Relaxed structures from a DFT study of a Si dangling bond (backed by three Si) near the interface of SiO2 on Si0.75Ge0.25(001) strained to Si

They can include metastable forms and reference structures, such as a clean host or a free molecule. Learned potentials proposed many of the starting structures, and made any amorphous part.

A reaction's end (FGe20H6O69Si113, net moment 1 μB), relaxed in HSE06:
209
Lattice="10.8886 0 0 0 10.8886 0 0.5327 0.1803 30.2467" pbc="T T T"
O 2.827 8.186 0.164
O 8.337 2.698 0.271
Si 1.676 7.09 0.61
Si 3.951 9.305 0.631
Si 1.286 1.249 0.723
Si 4.405 4.146 0.653
Si 7.253 1.562 0.773
Si 9.169 9.107 0.826
Si 9.453 3.763 0.857
Si 7.508 7.373 0.934
Si 2.827 5.426 1.879
Si 2.834 0.015 1.978
Si 8.345 5.486 2.028
Si 0.124 8.185 1.992
Si 5.581 8.192 1.963
Si 5.681 2.769 2.05
Si 8.292 10.862 2.12
Si 0.071 2.599 2.185
Si 4.218 1.399 3.323
Si 1.517 4.065 3.331
Si 4.212 6.777 3.288
Si 7 4.125 3.423
Si 9.717 6.798 3.397
Si 1.488 9.541 3.363
Si 6.863 9.538 3.412
Si 9.631 1.278 3.531
Si 2.889 2.753 4.715
Si 2.884 8.17 4.677
Si 8.307 8.18 4.712
Si 8.325 2.745 4.795
Ge 0.164 5.405 4.777
Ge 5.544 5.44 4.759
Ge 5.518 10.913 4.788
Ge 0.135 10.812 4.851
Ge 1.553 6.829 6.149
Si 4.169 9.503 6.148
Ge 1.53 1.392 6.156
Ge 6.941 1.401 6.186
Si 4.198 4.071 6.165
Si 9.674 4.057 6.186
Ge 6.957 6.836 6.152
Si 9.615 9.468 6.196
Si 8.315 5.425 7.525
Si 11.011 8.149 7.535
Si 5.553 8.193 7.53
Si 2.856 10.87 7.536
Si 0.134 2.722 7.561
Si 5.558 2.754 7.553
Si 2.883 5.439 7.552
Si 8.302 10.877 7.551
Si 4.194 1.379 8.871
Si 9.645 1.367 8.915
Si 1.522 4.064 8.896
Si 6.959 4.081 8.899
Si 4.215 6.829 8.911
Si 9.659 6.788 8.882
Si 1.486 9.511 8.885
Si 6.925 9.53 8.896
Si 8.303 8.158 10.217
Si 2.89 2.736 10.267
Si 8.306 2.742 10.288
Ge 5.583 5.437 10.287
Ge 11.011 5.401 10.269
Si 2.856 8.198 10.27
Ge 5.533 10.908 10.267
Ge 11.002 10.856 10.291
Si 9.601 9.47 11.639
Ge 1.54 1.368 11.674
Ge 6.897 1.415 11.702
Si 4.224 4.066 11.686
Si 9.659 4.061 11.697
Ge 1.519 6.792 11.672
Ge 6.983 6.83 11.694
Si 4.167 9.566 11.675
Si 11.041 2.717 13.035
Si 10.94 8.106 13.003
Si 5.555 8.235 12.986
Si 8.232 10.818 12.979
Si 2.918 5.428 13.059
Si 8.339 5.427 13.088
Si 2.863 10.901 13.128
Si 5.537 2.782 13.155
Si 9.614 1.288 14.238
Si 1.423 9.433 14.31
Si 1.555 4.055 14.391
Si 4.267 6.887 14.359
Si 6.878 9.526 14.412
Si 4.183 1.419 14.549
Si 6.977 4.135 14.491
Si 9.645 6.801 14.485
Si 10.895 10.752 15.576
Si 8.375 2.649 15.678
Si 2.808 8.157 15.69
Ge 11.093 5.411 15.793
Ge 5.769 5.744 15.828
Si 8.259 8.213 15.785
Si 3.016 2.971 15.928
Ge 5.58 10.915 15.888
O 1.061 0.871 16.32
Si 10.075 3.618 16.952
Si 7.3 1.163 17.129
Si 4.202 4.6 17.06
Si 1.813 6.572 17.106
Si 3.961 9.612 17.082
Si 9.406 9.751 17.066
Si 0.805 2.011 17.439
O 2.311 2.626 17.424
Ge 6.931 7.183 17.489
O 3.024 5.603 17.628
O 8.368 10.905 17.62
H 3.029 10.539 17.778
O 5.019 3.976 18.32
H 9.636 4 18.305
O 6.803 2.018 18.425
O 1.097 7.213 18.417
O 9.99 8.959 18.377
Si 5.338 8.578 18.61
O 11.2 1.257 18.779
Si 6.317 3.411 19.085
O 7.544 4.477 19.121
Si 10.627 7.679 19.145
O 9.588 6.425 19.175
Si 8.009 6.027 19.357
O 5.928 9.873 19.448
O 4.76 7.555 19.762
Si 10.919 1.27 20.365
O 5.836 3.127 20.584
O 11.035 8.166 20.63
O 9.331 1.214 20.73
O 0.669 2.631 20.917
O 7.738 6.326 20.939
Si 5.633 10.438 20.941
O 4.641 0.817 20.997
O 0.691 10.801 20.967
O 3.256 3 21.24
Si 4.572 7.701 21.368
Si 4.712 2.368 21.451
Si 10.917 9.459 21.591
O 7.032 10.925 21.555
O 1.594 4.992 21.661
O 3.054 7.282 21.722
Si 8.587 0.276 21.834
Si 1.785 3.372 21.807
O 4.922 9.235 21.768
O 9.337 9.733 21.831
O 5.547 6.732 22.201
Si 7.031 6.133 22.387
Si 2.345 6.102 22.565
O 6.959 4.582 22.85
O 5.214 2.546 22.98
O 0.751 9.176 22.996
O 8.735 0.962 23.279
O 1.538 2.838 23.306
O 3.485 5.28 23.362
O 7.778 6.959 23.555
O 1.369 6.736 23.674
Si 6.195 3.526 23.817
H 1.974 3.259 24.051
Si 0.673 8.096 24.188
O 10.053 7.738 24.544
O 7.228 2.612 24.647
Si 8.074 1.239 24.716
O 5.324 4.355 24.9
Si 3.916 5.13 24.9
Si 8.583 7.255 24.925
O 7.112 10.879 25.125
O 2.729 4.225 25.548
O 1.386 8.697 25.488
O 4.054 6.575 25.589
O 9.301 1.449 25.751
O 8.667 5.884 25.796
O 7.921 8.471 25.758
O 5.406 8.857 25.97
Si 6.841 9.615 26.113
H 2.841 10.646 26.178
O 0.748 2.699 26.416
Si 4.537 7.674 26.675
Si 2.145 9.461 26.687
Si 10.134 2.252 26.87
Si 2.032 3.576 26.854
O 9.338 3.63 27.196
Si 8.959 5.218 27.243
O 3.228 8.399 27.299
O 3.128 2.635 27.567
O 6.9 10.265 27.605
O 5.291 4.189 27.682
O 5.408 6.858 27.779
O 1.061 9.947 27.799
O 1.652 4.775 27.852
O 10.22 6.007 27.911
O 5.362 1.495 28.039
O 10.324 1.184 28.095
O 7.613 5.352 28.121
Si 4.557 2.868 28.277
Si 6.032 5.478 28.359
F 8.332 8.031 28.397
H 8.943 8.715 28.633
Si 6.152 0.259 28.729
Si 0.591 5.525 28.803
Si 11.007 10.782 28.807
O 9.901 9.736 29.443
O 1.387 6.726 29.536
O 5.122 10.199 29.547
O 7.238 0.924 29.719
O 4.367 3.19 29.854
O 10.911 4.468 29.872
H 2.368 2.338 29.965
O 5.762 5.405 29.963
O 0.912 0.345 30.129

A reaction's end (FGe20H6O69Si113, net moment 1 μB), relaxed in HSE06:
209
Lattice="10.8886 0 0 0 10.8886 0 0.5327 0.1803 30.2467" pbc="T T T"
O 2.794 8.202 0.147
O 8.349 2.683 0.247
Si 4.438 4.127 0.644
Si 1.669 7.087 0.615
Si 3.876 9.341 0.646
Si 7.951 7.317 0.696
Si 1.339 1.322 0.756
Si 7.256 1.563 0.762
Si 9.495 3.707 0.845
Si 9.325 9.186 0.767
H 6.178 7.262 1.284
Si 2.818 5.403 1.858
Si 2.826 0.05 2.013
Si 8.427 5.461 1.971
Si 0.162 8.207 2.02
Si 5.703 2.774 2.06
Si 5.367 8.247 2.105
Si 8.299 10.845 2.085
Si 0.046 2.55 2.219
Si 4.24 1.405 3.338
Si 1.508 4.042 3.32
Si 7.003 4.172 3.398
Si 4.088 6.754 3.374
Si 9.716 6.819 3.382
Si 6.895 9.502 3.388
Si 1.494 9.563 3.402
Si 9.579 1.264 3.553
Si 2.885 2.748 4.719
Si 8.305 8.155 4.721
Si 8.296 2.765 4.792
Ge 0.15 5.396 4.755
Ge 5.526 5.446 4.764
Si 2.825 8.173 4.751
Ge 5.528 10.879 4.77
Ge 0.105 10.817 4.867
Ge 1.516 1.394 6.16
Ge 6.92 1.398 6.176
Si 4.186 4.069 6.171
Si 9.661 4.058 6.182
Ge 1.494 6.815 6.182
Ge 6.938 6.835 6.164
Si 4.167 9.501 6.162
Si 9.595 9.463 6.208
Si 8.3 5.42 7.527
Si 5.542 8.192 7.546
Si 2.843 10.87 7.538
Si 5.537 2.742 7.555
Si 11.011 2.726 7.563
Si 2.864 5.436 7.557
Si 10.973 8.143 7.563
Si 8.285 10.883 7.551
Si 4.175 1.376 8.88
Si 9.634 1.366 8.916
Si 1.508 4.061 8.904
Si 6.946 4.069 8.897
Si 4.198 6.825 8.917
Si 9.629 6.781 8.902
Si 1.473 9.505 8.887
Si 6.913 9.533 8.904
Si 8.282 8.157 10.23
Si 2.874 2.732 10.276
Si 8.294 2.738 10.292
Ge 5.569 5.428 10.287
Ge 10.996 5.397 10.277
Si 2.842 8.194 10.277
Ge 5.517 10.905 10.275
Ge 10.99 10.854 10.292
Si 9.59 9.467 11.643
Ge 1.526 1.362 11.68
Ge 6.885 1.412 11.706
Si 4.213 4.061 11.691
Si 9.646 4.056 11.704
Ge 1.506 6.788 11.678
Ge 6.964 6.824 11.7
Si 4.154 9.561 11.682
Si 11.03 2.712 13.041
Si 10.928 8.103 13.007
Si 5.542 8.23 12.993
Si 8.218 10.813 12.982
Si 2.908 5.425 13.064
Si 8.326 5.424 13.092
Si 2.851 10.896 13.134
Si 5.526 2.778 13.16
Si 9.602 1.281 14.239
Si 1.414 9.427 14.314
Si 1.547 4.049 14.394
Si 4.259 6.88 14.367
Si 6.868 9.52 14.419
Si 6.967 4.13 14.495
Si 9.634 6.798 14.488
Si 4.174 1.413 14.555
Si 10.887 10.749 15.578
Si 8.367 2.644 15.678
Si 2.801 8.152 15.693
Ge 11.084 5.407 15.792
Ge 5.765 5.739 15.836
Si 8.253 8.21 15.791
Si 3.011 2.968 15.933
Ge 5.571 10.91 15.895
O 1.055 0.878 16.305
Si 10.064 3.617 16.952
Si 7.294 1.161 17.133
Si 4.198 4.595 17.068
Si 1.808 6.565 17.104
Si 3.952 9.603 17.089
Si 9.402 9.749 17.072
Si 0.796 2.011 17.432
O 2.302 2.624 17.427
Ge 6.93 7.176 17.499
O 3.018 5.597 17.63
O 8.36 10.902 17.625
H 3.02 10.528 17.787
O 5.016 3.976 18.331
H 9.621 3.996 18.304
O 6.805 2.023 18.426
O 1.092 7.21 18.411
O 9.983 8.955 18.382
Si 5.332 8.565 18.614
O 11.185 1.244 18.762
Si 6.314 3.41 19.095
O 7.538 4.481 19.148
Si 10.626 7.674 19.145
O 9.587 6.419 19.18
Si 8.01 6.029 19.38
O 5.918 9.861 19.452
O 4.764 7.536 19.766
Si 10.918 1.257 20.35
O 5.836 3.11 20.59
O 11.045 8.157 20.626
O 9.333 1.196 20.724
O 0.671 2.619 20.897
O 0.704 10.793 20.946
O 4.653 0.794 21.027
O 7.759 6.337 20.966
Si 5.64 10.413 20.953
O 3.258 2.969 21.244
Si 4.577 7.674 21.373
Si 4.717 2.351 21.463
O 1.602 4.971 21.631
Si 10.941 9.453 21.583
O 7.047 10.888 21.556
O 3.057 7.265 21.724
Si 8.598 0.257 21.832
Si 1.785 3.354 21.794
O 4.937 9.204 21.779
O 9.364 9.723 21.843
O 5.546 6.691 22.2
Si 7.041 6.127 22.408
Si 2.338 6.078 22.55
O 7.008 4.566 22.857
O 5.225 2.548 22.988
O 0.802 9.173 22.973
O 8.734 0.955 23.271
O 1.521 2.829 23.293
O 3.473 5.254 23.352
O 1.333 6.703 23.639
O 7.737 6.972 23.601
Si 6.223 3.517 23.818
H 1.973 3.228 24.04
Si 0.68 8.084 24.154
O 10.035 7.794 24.479
Si 8.1 1.22 24.722
O 7.223 2.576 24.661
O 5.363 4.38 24.882
Si 3.941 5.13 24.882
Si 8.607 7.255 24.936
O 7.192 10.83 25.166
O 4.063 6.588 25.543
O 1.402 8.64 25.465
O 2.79 4.211 25.56
O 9.342 1.459 25.725
O 8.771 5.866 25.762
O 7.974 8.404 25.892
O 5.459 8.83 25.944
H 2.894 10.607 26.015
Si 6.89 9.577 26.157
O 0.783 2.717 26.346
Si 4.557 7.669 26.642
Si 2.187 9.466 26.606
Si 10.183 2.268 26.83
Si 2.041 3.594 26.847
O 9.389 3.638 27.177
Si 8.977 5.206 27.224
O 3.264 8.424 27.259
O 3.09 2.65 27.629
O 5.269 4.164 27.663
O 1.129 10.019 27.697
O 6.9 10.203 27.657
O 1.6 4.817 27.792
O 5.391 6.831 27.754
O 5.334 1.447 27.997
O 7.588 5.317 28.021
O 10.157 6.031 27.993
O 10.388 1.239 28.067
Si 4.558 2.836 28.271
Si 6.022 5.454 28.328
Si 6.138 0.243 28.737
Si 11.125 10.853 28.748
Si 0.574 5.525 28.813
O 10.056 9.856 29.447
O 1.384 6.714 29.546
F 7.706 7.552 29.537
O 5.116 10.203 29.587
O 7.207 0.955 29.707
O 4.454 3.135 29.858
O 10.962 4.415 29.867
O 5.786 5.377 29.938
O 1.153 0.461 29.971
H 2.446 2.574 30.193
